Relaxed point defects in Sr3OTe2 (Pnma)

Each is one defect in a periodic cell, named by the atoms that it adds and removes. Nearby atoms may have rearranged, and its site needn't be the most stable one. Unless it was free, the lattice is the bulk crystal's, which may come from another functional.

One Sr vacancy (O12Sr35Te24, net moment 0.9 μB), relaxed in r2SCAN:
71
Lattice="-12.7777 0 0 -12.7777 0 -13.3082 -12.7777 -13.3576 0" pbc="T T T"
Te -29.738 -12.244 -13.006
Te -29.753 -7.787 -13.001
Te -16.975 -3.344 -13.001
Sr -23.694 -7.888 -12.507
Sr -23.694 -3.243 -12.507
Sr -32.879 -12.244 -11.461
Sr -20.093 -7.795 -11.366
Sr -20.093 -3.336 -11.366
Te -25.721 -5.566 -11.067
Te -25.778 -10.036 -11.017
Te -13 -1.095 -11.017
O -22.312 -7.783 -10.676
O -22.312 -3.349 -10.676
O -22.063 -12.244 -10.382
Sr -29.063 -10.015 -10.396
Sr -16.273 -5.566 -10.406
Sr -16.285 -1.116 -10.396
Sr -22.686 -10.119 -9.655
Sr -22.686 -1.012 -9.655
Sr -22.67 -5.566 -9.607
O -28.733 -12.244 -9.315
O -28.709 -7.771 -9.317
O -15.931 -3.36 -9.317
Te -19.334 -10.003 -8.908
Te -19.342 -5.566 -8.918
Te -19.334 -1.128 -8.908
Sr -26.519 -12.244 -8.58
Sr -26.495 -7.803 -8.577
Sr -13.717 -3.328 -8.577
Sr -30.119 -12.244 -7.472
Sr -17.313 -7.79 -7.469
Sr -17.313 -3.341 -7.469
Te -23.428 -12.244 -6.983
Te -23.39 -7.794 -6.978
Te -10.612 -3.338 -6.978
Te -27.749 -10.011 -6.346
Te -14.936 -5.566 -6.336
Te -14.972 -1.12 -6.346
Sr -21.057 -10.049 -5.829
Sr -21.033 -5.566 -5.848
Sr -8.279 -1.082 -5.829
Sr -24.642 -10.027 -4.745
Sr -11.84 -5.566 -4.745
Sr -11.864 -1.105 -4.745
Te -19.029 -12.244 -4.358
Te -19.003 -7.796 -4.395
Te -19.003 -3.335 -4.395
O -22.434 -10.031 -3.973
O -9.632 -5.566 -3.994
O -9.656 -1.1 -3.973
Sr -15.687 -12.244 -3.761
Sr -15.673 -7.8 -3.737
Sr -15.673 -3.332 -3.737
Sr -22.062 -7.804 -2.921
Sr -9.284 -3.327 -2.921
Sr -22.148 -12.244 -2.768
O -16.006 -10.008 -2.664
O -16.026 -5.566 -2.669
O -16.006 -1.123 -2.664
Te -25.454 -12.244 -2.413
Te -12.606 -7.785 -2.283
Te -12.606 -3.346 -2.283
Sr -18.213 -10.016 -1.911
Sr -18.236 -5.566 -1.919
Sr -5.436 -1.115 -1.911
Sr -14.581 -10.062 -0.825
Sr -14.634 -5.566 -0.823
Sr -14.581 -1.07 -0.825
Te -21.228 -9.949 -0.329
Te -8.555 -5.566 -0.324
Te -8.451 -1.182 -0.329
